Relaxed structures: Pm-3n Nb3Au(100) on Pnma Sr2Sn(100)

2 cells of Nb3Au(100) on 1 of Sr2Sn(100), with [010] along [010]; the film is strained by +2.8% and −3.2% in the plane and +0.4% along its normal. The learned potential PET-MAD placed the film on the substrate, for up to three pairs of terminations. DFT then relaxed up to 6 Å on each side of the interface, with the rest of the substrate held and the rest of the film rigid, and the same atoms of each slab alone.

The interface (10 Au, 30 Nb, 12 Sn and 24 Sr atoms), relaxed in r2SCAN+rVV10:
76
Lattice="5.3505 0 0 0 10.0776 0 0 0 50.4" pbc="T T F"
Sr 1.34 8.2 6.726
Sr 1.336 4.123 7.207
Sn 4.017 6.237 7.994
Sn 1.341 1.127 8.444
Sr 4.016 9.497 9.161
Sr 4.018 3.242 10.134
Sr 1.345 6.861 10.588
Sr 1.338 0.743 11.753
Sn 4.013 9 12.531
Sn 1.338 3.962 12.55
Sr 4.013 5.782 13.328
Sr 4.013 1.824 14.459
Sr 1.338 8.253 14.816
Sr 1.338 4.296 15.947
Sn 1.338 1.077 16.744
Sn 4.013 6.116 16.725
Sr 4.013 9.335 17.522
Sr 4.013 3.214 18.653
Sr 1.338 6.863 19.01
Sr 1.338 0.743 20.141
Sn 1.338 3.962 20.938
Sn 4.013 9 20.919
Sr 4.013 5.782 21.716
Sr 4.013 1.824 22.847
Sr 1.338 8.253 23.204
Sr 1.338 4.296 24.335
Sn 1.338 1.077 25.133
Sn 4.013 6.116 25.113
Sr 4.001 9.311 26.03
Sr 4.028 3.191 26.86
Sr 1.528 6.714 27.479
Sr 1.17 0.59 28.576
Sn 1.598 3.86 29.319
Sn 3.586 8.914 29.473
Sr 4.373 5.882 30.019
Sr 4.216 1.979 30.333
Au 4.825 9.042 31.934
Nb 2.06 7.727 32.087
Nb 1.76 5.243 32.244
Nb 2.07 0.187 32.265
Nb 1.697 2.724 32.335
Au 4.373 4.033 32.405
Nb 4.565 6.642 33.396
Nb 4.63 1.373 33.48
Nb 3.266 8.991 34.614
Au 1.888 6.507 34.747
Nb 0.586 9.02 34.704
Au 1.959 1.442 34.821
Nb 0.564 3.963 34.766
Nb 3.209 3.99 34.882
Nb 4.622 1.461 36.022
Nb 4.582 6.486 35.993
Nb 1.921 0.193 37.354
Nb 1.918 2.725 37.356
Au 4.594 3.975 37.355
Nb 1.921 5.232 37.354
Nb 1.918 7.764 37.356
Au 4.594 9.014 37.355
Nb 4.595 1.455 38.675
Nb 4.595 6.494 38.675
Au 1.922 1.449 39.92
Au 1.922 6.488 39.92
Nb 0.575 3.969 39.995
Nb 3.268 3.969 39.998
Nb 0.575 9.008 39.995
Nb 3.268 9.008 39.998
Nb 4.597 1.443 41.267
Nb 4.597 6.481 41.267
Nb 1.921 0.22 42.49
Nb 1.921 2.678 42.497
Nb 1.921 5.258 42.49
Nb 1.921 7.717 42.497
Au 4.602 3.958 42.684
Au 4.602 8.996 42.684
Nb 4.579 1.435 43.711
Nb 4.579 6.474 43.711

The strained slab of Pm-3n Nb3Au(100) alone (10 Au and 30 Nb atoms), relaxed in r2SCAN+rVV10:
40
Lattice="5.3505 0 0 0 10.0776 0 0 0 25.6" pbc="T T F"
Au 4.604 3.994 7.013
Au 4.604 9.033 7.013
Nb 1.927 0.198 7.171
Nb 1.931 2.75 7.17
Nb 1.927 5.237 7.171
Nb 1.931 7.789 7.17
Nb 4.609 1.476 8.267
Nb 4.609 6.515 8.267
Nb 0.617 3.998 9.586
Nb 3.247 3.997 9.586
Nb 0.617 9.037 9.586
Nb 3.247 9.036 9.586
Au 1.933 1.48 9.682
Au 1.933 6.518 9.682
Nb 4.607 1.476 10.868
Nb 4.607 6.515 10.868
Nb 1.932 0.213 12.198
Nb 1.929 2.745 12.2
Au 4.605 3.995 12.199
Nb 1.932 5.252 12.198
Nb 1.929 7.784 12.2
Au 4.605 9.034 12.199
Nb 4.606 1.475 13.519
Nb 4.606 6.514 13.519
Au 1.933 1.469 14.765
Nb 0.586 3.989 14.839
Nb 3.279 3.989 14.842
Au 1.933 6.508 14.765
Nb 0.586 9.027 14.839
Nb 3.279 9.028 14.842
Nb 4.608 1.462 16.111
Nb 4.608 6.501 16.111
Nb 1.932 0.239 17.334
Nb 1.932 2.698 17.341
Nb 1.932 5.278 17.334
Nb 1.932 7.737 17.341
Au 4.613 3.977 17.529
Au 4.613 9.016 17.529
Nb 4.59 1.455 18.556
Nb 4.59 6.494 18.556

The interface (10 Au, 30 Nb, 12 Sn and 24 Sr atoms), relaxed in r2SCAN+rVV10:
76
Lattice="5.3505 0 0 0 10.0776 0 0 0 50.4" pbc="T T F"
Sr 1.34 8.2 6.682
Sr 1.336 4.123 7.164
Sn 4.017 6.237 7.95
Sn 1.341 1.127 8.4
Sr 4.016 9.497 9.118
Sr 4.018 3.242 10.091
Sr 1.345 6.861 10.545
Sr 1.338 0.743 11.709
Sn 1.338 3.962 12.507
Sn 4.013 9 12.487
Sr 4.013 5.782 13.285
Sr 4.013 1.824 14.415
Sr 1.338 8.253 14.773
Sr 1.338 4.296 15.903
Sn 1.338 1.077 16.701
Sn 4.013 6.116 16.681
Sr 4.013 9.335 17.479
Sr 4.013 3.214 18.609
Sr 1.338 6.863 18.967
Sr 1.338 0.743 20.097
Sn 1.338 3.962 20.895
Sn 4.013 9 20.875
Sr 4.013 5.782 21.673
Sr 4.013 1.824 22.803
Sr 1.338 8.253 23.161
Sr 1.338 4.296 24.291
Sn 1.338 1.077 25.089
Sn 4.013 6.116 25.069
Sr 4.017 9.316 25.895
Sr 3.984 3.235 26.925
Sr 1.266 6.814 27.476
Sr 1.362 0.591 28.483
Sn 1.222 3.88 29.235
Sn 4.126 8.937 29.279
Sr 3.805 5.902 30.399
Sr 3.894 1.949 30.632
Nb 0.989 3.951 32.143
Nb 0.509 8.896 32.06
Au 3.199 8.945 33.131
Au 3.677 3.918 33.211
Nb 2.037 1.481 33.504
Nb 2.071 6.331 33.522
Nb 4.833 6.528 33.544
Nb 4.798 1.268 33.608
Nb 0.625 8.954 34.603
Nb 0.932 3.897 34.674
Nb 3.431 7.667 35.946
Nb 3.434 0.145 35.968
Nb 3.472 2.638 35.975
Nb 3.475 5.189 35.983
Au 0.794 1.382 36.09
Au 0.779 6.434 36.07
Nb 0.768 3.909 37.371
Nb 0.772 8.94 37.363
Nb 2.106 1.387 38.609
Nb 4.797 1.387 38.608
Au 3.451 3.907 38.608
Nb 2.106 6.426 38.609
Nb 4.797 6.425 38.608
Au 3.451 8.945 38.608
Nb 0.774 3.9 39.925
Nb 0.774 8.939 39.925
Au 0.776 1.38 41.145
Au 0.776 6.419 41.145
Nb 3.448 0.142 41.219
Nb 3.449 2.635 41.215
Nb 3.448 5.181 41.219
Nb 3.449 7.673 41.215
Nb 0.777 3.902 42.623
Nb 0.777 8.941 42.623
Nb 4.853 1.376 43.648
Nb 4.853 6.414 43.648
Nb 2.047 1.374 43.65
Nb 2.047 6.413 43.65
Au 3.454 3.892 43.767
Au 3.454 8.931 43.767

The strained slab of Pm-3n Nb3Au(100) alone (10 Au and 30 Nb atoms), relaxed in r2SCAN+rVV10:
40
Lattice="5.3505 0 0 0 10.0776 0 0 0 25.6" pbc="T T F"
Nb 0.755 3.915 7.022
Nb 0.755 8.954 7.022
Au 3.431 3.916 7.979
Au 3.431 8.955 7.979
Nb 2.029 1.397 8.269
Nb 4.832 1.397 8.269
Nb 2.029 6.435 8.269
Nb 4.832 6.436 8.269
Nb 0.756 3.916 9.45
Nb 0.756 8.955 9.45
Nb 3.431 0.157 10.727
Nb 3.431 2.64 10.729
Nb 3.431 5.196 10.727
Nb 3.431 7.679 10.729
Au 0.756 1.397 10.85
Au 0.756 6.436 10.85
Nb 0.755 3.917 12.158
Nb 0.755 8.955 12.158
Nb 2.084 1.398 13.377
Nb 4.776 1.397 13.376
Au 3.43 3.917 13.377
Nb 2.084 6.436 13.377
Nb 4.776 6.436 13.376
Au 3.43 8.956 13.377
Nb 0.752 3.911 14.693
Nb 0.752 8.95 14.693
Au 0.755 1.391 15.914
Au 0.755 6.429 15.914
Nb 3.426 0.153 15.987
Nb 3.428 2.645 15.983
Nb 3.426 5.192 15.987
Nb 3.428 7.684 15.983
Nb 0.756 3.913 17.391
Nb 0.756 8.951 17.391
Nb 2.025 1.385 18.419
Nb 4.832 1.386 18.416
Nb 2.025 6.424 18.419
Nb 4.832 6.425 18.416
Au 3.432 3.903 18.536
Au 3.432 8.941 18.536
